Relaxed structures from a DFT study of CH3CH2CH2CH adsorbed on Al-terminated θ-CuAl2(001)

They can include metastable forms and reference structures, such as a clean host or a free molecule. Learned potentials proposed many of the starting structures, and made any amorphous part.

A slab (Al64C4Cu24H8), relaxed in rev-vdW-DF2 with the first 48 atoms held:
100
Lattice="12.0884 0 0 0 12.0884 0 0 0 25" pbc="T T F"
Al 3.979 0.957 6
Al 10.023 0.957 6
Al 0.957 2.065 6
Al 7.001 2.065 6
Al 5.088 3.979 6
Al 11.132 3.979 6
Al 2.065 5.088 6
Al 8.11 5.088 6
Al 3.979 7.001 6
Al 10.023 7.001 6
Al 0.957 8.11 6
Al 7.001 8.11 6
Al 5.088 10.023 6
Al 11.132 10.023 6
Al 2.065 11.132 6
Al 8.11 11.132 6
Cu 0 0 7.218
Cu 6.044 0 7.218
Cu 3.022 3.022 7.218
Cu 9.066 3.022 7.218
Cu 0 6.044 7.218
Cu 6.044 6.044 7.218
Cu 3.022 9.066 7.218
Cu 9.066 9.066 7.218
Al 2.065 0.957 8.435
Al 8.11 0.957 8.435
Al 5.088 2.065 8.435
Al 11.132 2.065 8.435
Al 0.957 3.979 8.435
Al 7.001 3.979 8.435
Al 3.979 5.088 8.435
Al 10.023 5.088 8.435
Al 2.065 7.001 8.435
Al 8.11 7.001 8.435
Al 5.088 8.11 8.435
Al 11.132 8.11 8.435
Al 0.957 10.023 8.435
Al 7.001 10.023 8.435
Al 3.979 11.132 8.435
Al 10.023 11.132 8.435
Cu 0 0 9.653
Cu 6.044 0 9.653
Cu 3.022 3.022 9.653
Cu 9.066 3.022 9.653
Cu 0 6.044 9.653
Cu 6.044 6.044 9.653
Cu 3.022 9.066 9.653
Cu 9.066 9.066 9.653
Al 3.941 0.917 10.816
Al 10.004 0.961 10.807
Al 0.939 2.064 10.817
Al 6.991 2.076 10.809
Al 5.104 3.964 10.803
Al 11.15 3.972 10.816
Al 2.087 5.084 10.811
Al 8.151 5.128 10.819
Al 3.984 6.982 10.812
Al 10.054 7.03 10.828
Al 6.998 8.13 10.816
Al 5.09 10.007 10.817
Al 2.039 11.104 10.833
Al 8.106 11.154 10.806
Al 0.938 8.124 10.865
Al 11.151 9.999 10.857
Cu 3.017 2.993 12.117
Cu 9.071 3.052 12.121
Cu 0.033 6.049 12.129
Cu 6.077 6.052 12.121
Cu 3.009 9.035 12.132
Cu 9.081 9.097 12.127
Cu 6.015 12.085 12.119
Cu 12.061 12.067 12.132
Al 2.213 6.851 13.042
Al 9.883 11.273 13.029
Al 2.071 0.909 13.107
Al 8.047 1.019 13.148
Al 5.113 2.092 13.088
Al 11.144 2.088 13.112
Al 0.931 3.928 13.101
Al 6.97 3.948 13.086
Al 4.054 5.014 13.148
Al 10.022 5.13 13.106
Al 8.157 7.002 13.108
Al 5.131 8.137 13.103
Al 6.97 10.011 13.106
Al 3.931 11.135 13.11
Al 11.012 7.98 13.249
Al 1 10.056 13.192
C 12.059 9.037 14.586
H 0.684 8.349 15.083
H 10.473 10.432 15.152
C 11.299 9.854 15.633
H 0.586 11.512 15.695
H 10.776 9.187 16.345
C 0.069 10.85 16.417
H 10.576 0.186 16.869
H 0.865 10.297 16.946
C 11.348 11.693 17.399
H 11.987 0.314 17.944
H 10.837 11.061 18.141

A slab (Al64C4Cu24H8), relaxed in rev-vdW-DF2 with the first 48 atoms held:
100
Lattice="12.0884 0 0 0 12.0884 0 0 0 25" pbc="T T F"
Al 3.979 0.957 6
Al 10.023 0.957 6
Al 0.957 2.065 6
Al 7.001 2.065 6
Al 5.088 3.979 6
Al 11.132 3.979 6
Al 2.065 5.088 6
Al 8.11 5.088 6
Al 3.979 7.001 6
Al 10.023 7.001 6
Al 0.957 8.11 6
Al 7.001 8.11 6
Al 5.088 10.023 6
Al 11.132 10.023 6
Al 2.065 11.132 6
Al 8.11 11.132 6
Cu 0 0 7.218
Cu 6.044 0 7.218
Cu 3.022 3.022 7.218
Cu 9.066 3.022 7.218
Cu 0 6.044 7.218
Cu 6.044 6.044 7.218
Cu 3.022 9.066 7.218
Cu 9.066 9.066 7.218
Al 2.065 0.957 8.435
Al 8.11 0.957 8.435
Al 5.088 2.065 8.435
Al 11.132 2.065 8.435
Al 0.957 3.979 8.435
Al 7.001 3.979 8.435
Al 3.979 5.088 8.435
Al 10.023 5.088 8.435
Al 2.065 7.001 8.435
Al 8.11 7.001 8.435
Al 5.088 8.11 8.435
Al 11.132 8.11 8.435
Al 0.957 10.023 8.435
Al 7.001 10.023 8.435
Al 3.979 11.132 8.435
Al 10.023 11.132 8.435
Cu 0 0 9.653
Cu 6.044 0 9.653
Cu 3.022 3.022 9.653
Cu 9.066 3.022 9.653
Cu 0 6.044 9.653
Cu 6.044 6.044 9.653
Cu 3.022 9.066 9.653
Cu 9.066 9.066 9.653
Al 3.983 0.937 10.812
Al 10.055 0.986 10.828
Al 6.998 2.085 10.816
Al 5.09 3.963 10.816
Al 2.04 5.06 10.833
Al 8.106 5.109 10.807
Al 3.941 6.961 10.816
Al 10.004 7.005 10.807
Al 0.939 8.108 10.817
Al 6.991 8.12 10.809
Al 5.103 10.008 10.803
Al 11.15 10.016 10.816
Al 2.087 11.128 10.811
Al 8.152 11.172 10.819
Al 0.937 2.079 10.865
Al 11.15 3.955 10.857
Cu 0.033 0.005 12.129
Cu 6.077 0.008 12.121
Cu 3.009 2.99 12.132
Cu 9.081 3.053 12.127
Cu 6.015 6.041 12.119
Cu 12.061 6.022 12.131
Cu 3.017 9.037 12.117
Cu 9.071 9.096 12.121
Al 2.213 0.807 13.043
Al 9.884 5.229 13.028
Al 8.157 0.957 13.108
Al 5.13 2.093 13.103
Al 6.969 3.967 13.105
Al 3.932 5.09 13.11
Al 2.072 6.953 13.106
Al 8.048 7.063 13.148
Al 5.112 8.136 13.088
Al 11.144 8.131 13.113
Al 0.93 9.971 13.1
Al 6.969 9.992 13.085
Al 4.054 11.059 13.148
Al 10.022 11.174 13.106
Al 0.997 4.008 13.189
Al 11.009 1.934 13.252
C 12.057 2.993 14.586
H 0.682 2.307 15.086
H 10.466 4.384 15.151
C 11.298 3.814 15.631
H 0.577 5.479 15.678
H 10.782 3.149 16.35
C 0.066 4.819 16.405
H 0.866 4.274 16.936
H 10.567 6.24 16.852
C 11.343 5.665 17.383
H 11.98 6.382 17.922
H 10.837 5.036 18.131

A slab (Al64C4Cu24H8), relaxed in rev-vdW-DF2 with the first 48 atoms held:
100
Lattice="12.0884 0 0 0 12.0884 0 0 0 25" pbc="T T F"
Al 3.979 0.957 6
Al 10.023 0.957 6
Al 0.957 2.065 6
Al 7.001 2.065 6
Al 5.088 3.979 6
Al 11.132 3.979 6
Al 2.065 5.088 6
Al 8.11 5.088 6
Al 3.979 7.001 6
Al 10.023 7.001 6
Al 0.957 8.11 6
Al 7.001 8.11 6
Al 5.088 10.023 6
Al 11.132 10.023 6
Al 2.065 11.132 6
Al 8.11 11.132 6
Cu 0 0 7.218
Cu 6.044 0 7.218
Cu 3.022 3.022 7.218
Cu 9.066 3.022 7.218
Cu 0 6.044 7.218
Cu 6.044 6.044 7.218
Cu 3.022 9.066 7.218
Cu 9.066 9.066 7.218
Al 2.065 0.957 8.435
Al 8.11 0.957 8.435
Al 5.088 2.065 8.435
Al 11.132 2.065 8.435
Al 0.957 3.979 8.435
Al 7.001 3.979 8.435
Al 3.979 5.088 8.435
Al 10.023 5.088 8.435
Al 2.065 7.001 8.435
Al 8.11 7.001 8.435
Al 5.088 8.11 8.435
Al 11.132 8.11 8.435
Al 0.957 10.023 8.435
Al 7.001 10.023 8.435
Al 3.979 11.132 8.435
Al 10.023 11.132 8.435
Cu 0 0 9.653
Cu 6.044 0 9.653
Cu 3.022 3.022 9.653
Cu 9.066 3.022 9.653
Cu 0 6.044 9.653
Cu 6.044 6.044 9.653
Cu 3.022 9.066 9.653
Cu 9.066 9.066 9.653
Al 10.012 0.945 10.809
Al 3.962 0.957 10.817
Al 0.937 2.062 10.809
Al 6.964 2.104 10.817
Al 5.063 4.004 10.832
Al 11.129 3.958 10.81
Al 8.111 5.104 10.816
Al 10.02 6.981 10.817
Al 0.988 8.079 10.829
Al 7.005 8.129 10.811
Al 5.109 10.027 10.81
Al 11.174 9.982 10.819
Al 2.084 11.139 10.815
Al 8.125 11.146 10.803
Al 2.082 5.11 10.855
Al 3.958 6.986 10.866
Cu 6.039 0.029 12.118
Cu 2.994 3.041 12.13
Cu 9.037 3.025 12.12
Cu 0.011 6.013 12.129
Cu 6.03 6.075 12.129
Cu 3.054 9.059 12.127
Cu 9.098 9.059 12.121
Cu 0.005 12.058 12.121
Al 0.821 3.841 13.036
Al 5.236 8.26 13.041
Al 2.081 0.93 13.11
Al 8.134 0.93 13.088
Al 11.073 2.005 13.145
Al 5.095 2.115 13.106
Al 6.954 3.978 13.112
Al 9.984 5.103 13.105
Al 8.146 6.977 13.106
Al 11.178 8.111 13.108
Al 0.957 9.98 13.106
Al 7.076 10.097 13.149
Al 3.954 11.178 13.101
Al 9.991 11.162 13.085
Al 4.01 5.059 13.178
Al 1.934 7.132 13.255
C 3.011 6.094 14.581
H 3.739 6.802 15.026
H 1.417 4.764 15.26
H 3.498 3.506 15.674
C 2.297 5.302 15.681
C 3.172 4.269 16.407
H 5.077 5.339 16.361
H 1.866 5.996 16.428
C 4.396 4.873 17.091
H 2.554 3.738 17.152
H 4.968 4.106 17.632
H 4.102 5.649 17.816

A slab (Al64C4Cu24H8), relaxed in rev-vdW-DF2 with the first 48 atoms held:
100
Lattice="12.0884 0 0 0 12.0884 0 0 0 25" pbc="T T F"
Al 3.979 0.957 6
Al 10.023 0.957 6
Al 0.957 2.065 6
Al 7.001 2.065 6
Al 5.088 3.979 6
Al 11.132 3.979 6
Al 2.065 5.088 6
Al 8.11 5.088 6
Al 3.979 7.001 6
Al 10.023 7.001 6
Al 0.957 8.11 6
Al 7.001 8.11 6
Al 5.088 10.023 6
Al 11.132 10.023 6
Al 2.065 11.132 6
Al 8.11 11.132 6
Cu 0 0 7.218
Cu 6.044 0 7.218
Cu 3.022 3.022 7.218
Cu 9.066 3.022 7.218
Cu 0 6.044 7.218
Cu 6.044 6.044 7.218
Cu 3.022 9.066 7.218
Cu 9.066 9.066 7.218
Al 2.065 0.957 8.435
Al 8.11 0.957 8.435
Al 5.088 2.065 8.435
Al 11.132 2.065 8.435
Al 0.957 3.979 8.435
Al 7.001 3.979 8.435
Al 3.979 5.088 8.435
Al 10.023 5.088 8.435
Al 2.065 7.001 8.435
Al 8.11 7.001 8.435
Al 5.088 8.11 8.435
Al 11.132 8.11 8.435
Al 0.957 10.023 8.435
Al 7.001 10.023 8.435
Al 3.979 11.132 8.435
Al 10.023 11.132 8.435
Cu 0 0 9.653
Cu 6.044 0 9.653
Cu 3.022 3.022 9.653
Cu 9.066 3.022 9.653
Cu 0 6.044 9.653
Cu 6.044 6.044 9.653
Cu 3.022 9.066 9.653
Cu 9.066 9.066 9.653
Al 3.94 0.915 10.813
Al 10.004 0.961 10.809
Al 0.937 2.068 10.814
Al 6.99 2.077 10.809
Al 5.103 3.964 10.803
Al 11.149 3.974 10.815
Al 2.087 5.086 10.809
Al 8.148 5.124 10.819
Al 3.984 6.983 10.812
Al 10.048 7.024 10.825
Al 7 8.128 10.818
Al 5.091 10.005 10.816
Al 2.037 11.1 10.833
Al 8.108 11.153 10.808
Al 0.94 8.129 10.867
Al 11.152 10.004 10.857
Cu 3.017 2.996 12.117
Cu 9.069 3.052 12.12
Cu 0.033 6.055 12.126
Cu 6.076 6.052 12.12
Cu 3.008 9.038 12.134
Cu 9.081 9.097 12.128
Cu 6.018 12.085 12.118
Cu 12.063 12.071 12.134
Al 2.215 6.853 13.041
Al 9.889 11.268 13.036
Al 2.078 0.913 13.095
Al 8.053 1.015 13.143
Al 5.111 2.09 13.087
Al 11.148 2.099 13.106
Al 0.933 3.938 13.102
Al 6.968 3.947 13.085
Al 4.054 5.016 13.147
Al 10.024 5.135 13.107
Al 8.163 6.999 13.108
Al 5.13 8.136 13.104
Al 6.97 10.009 13.106
Al 3.939 11.137 13.104
Al 11.074 8.05 13.187
Al 1.049 10.116 13.248
C 0.009 9.055 14.59
H 0.702 8.32 15.051
H 10.74 10.633 15.267
C 11.276 9.749 15.686
H 1.812 10.95 15.908
H 0.551 0.099 16.116
H 10.472 9.085 16.055
C 1.026 11.312 16.59
C 12.087 10.229 16.899
H 0.503 9.355 17.35
H 1.529 11.659 17.505
H 11.38 10.603 17.66
